Relaxed surfaces of CaGd5Y2N8 (I4/mmm)

Miller indices refer to the conventional cell with roughly a = 7.0 Å, c = 9.9 Å. A slab's termination, or an adsorbate's site, needn't be the most stable one. Unless it was free, the lattice is the bulk crystal's, which may come from another functional.

A (110) slab (3 Ca, 15 Gd, 24 N and 6 Y atoms, net moment 102 μB), relaxed in r2SCAN with the first 16 atoms held:
48
Lattice="6.9925 0 0 0.0231 6.9925 0 0 0 27.8062" pbc="T T F"
N 3.508 3.496 12.643
N 0 0 12.732
N 3.496 0 12.687
Y 1.754 1.748 12.687
Gd 5.25 1.748 12.687
N 0.012 3.496 12.687
Gd 1.765 5.244 12.687
Y 5.262 5.244 12.687
Gd 0 0 15.164
Gd 3.496 0 15.164
N 1.722 1.717 15.164
N 5.283 1.715 15.164
Gd 0.012 3.496 15.164
Ca 3.508 3.496 15.164
N 1.733 5.277 15.164
N 5.293 5.276 15.164
N 0 0 7.756
Y 1.742 1.736 7.845
Gd 5.259 1.739 7.764
N 3.508 3.496 7.809
Gd 1.757 5.253 7.764
Y 5.274 5.257 7.845
N 3.496 0 7.861
N 0.012 3.496 7.861
N 5.219 1.78 10.148
N 1.797 5.213 10.148
Ca 0 0 10.223
Gd 3.496 0 10.215
N 1.784 1.778 10.181
Gd 0.012 3.496 10.215
Gd 3.508 3.496 10.215
N 5.232 5.215 10.181
N 0 0 17.601
Y 1.751 1.746 17.645
Gd 5.252 1.746 17.643
Gd 1.763 5.247 17.643
Y 5.264 5.247 17.645
N 3.496 0 17.7
N 0.012 3.496 17.7
N 3.508 3.496 17.729
N 1.796 1.79 19.995
N 5.207 1.791 19.997
N 1.808 5.202 19.997
N 5.22 5.203 19.995
Ca 0 0 20.116
Gd 3.496 0 20.076
Gd 0.012 3.496 20.076
Gd 3.508 3.496 20.082

A (001) slab (3 Ca, 15 Gd, 24 N and 6 Y atoms, net moment 102 μB), relaxed in r2SCAN with the first 16 atoms held:
48
Lattice="7.004 0 0 0 7.004 0 0 0 27.7667" pbc="T T F"
Gd 0 0 12.626
Y 3.502 0 12.626
N 1.719 1.719 12.626
N 5.285 1.719 12.626
Y 0 3.502 12.626
Ca 3.502 3.502 12.626
N 1.719 5.285 12.626
N 5.285 5.285 12.626
N 0 0 15.048
N 3.502 0 15.094
Gd 1.751 1.751 15.094
Gd 5.253 1.751 15.094
N 0 3.502 15.094
N 3.502 3.502 15.14
Gd 1.751 5.253 15.094
Gd 5.253 5.253 15.094
Ca 0 0 7.643
Gd 3.502 3.502 7.683
Y 3.502 0 7.766
N 1.794 1.794 7.794
N 5.21 1.794 7.794
Y 0 3.502 7.766
N 1.794 5.21 7.794
N 5.21 5.21 7.794
N 3.502 0 10.116
N 0 3.502 10.116
N 3.502 3.502 10.051
N 0 0 10.196
Gd 1.751 1.751 10.153
Gd 5.253 1.751 10.153
Gd 1.751 5.253 10.153
Gd 5.253 5.253 10.153
Ca 0 0 17.557
Y 3.502 0 17.566
N 1.78 1.78 17.618
N 5.224 1.78 17.618
Y 0 3.502 17.566
Gd 3.502 3.502 17.567
N 1.78 5.224 17.618
N 5.224 5.224 17.618
N 3.502 0 19.895
N 0 3.502 19.895
N 0 0 20.007
Gd 1.74 1.74 19.971
Gd 5.264 1.74 19.971
N 3.502 3.502 19.957
Gd 1.74 5.264 19.971
Gd 5.264 5.264 19.971
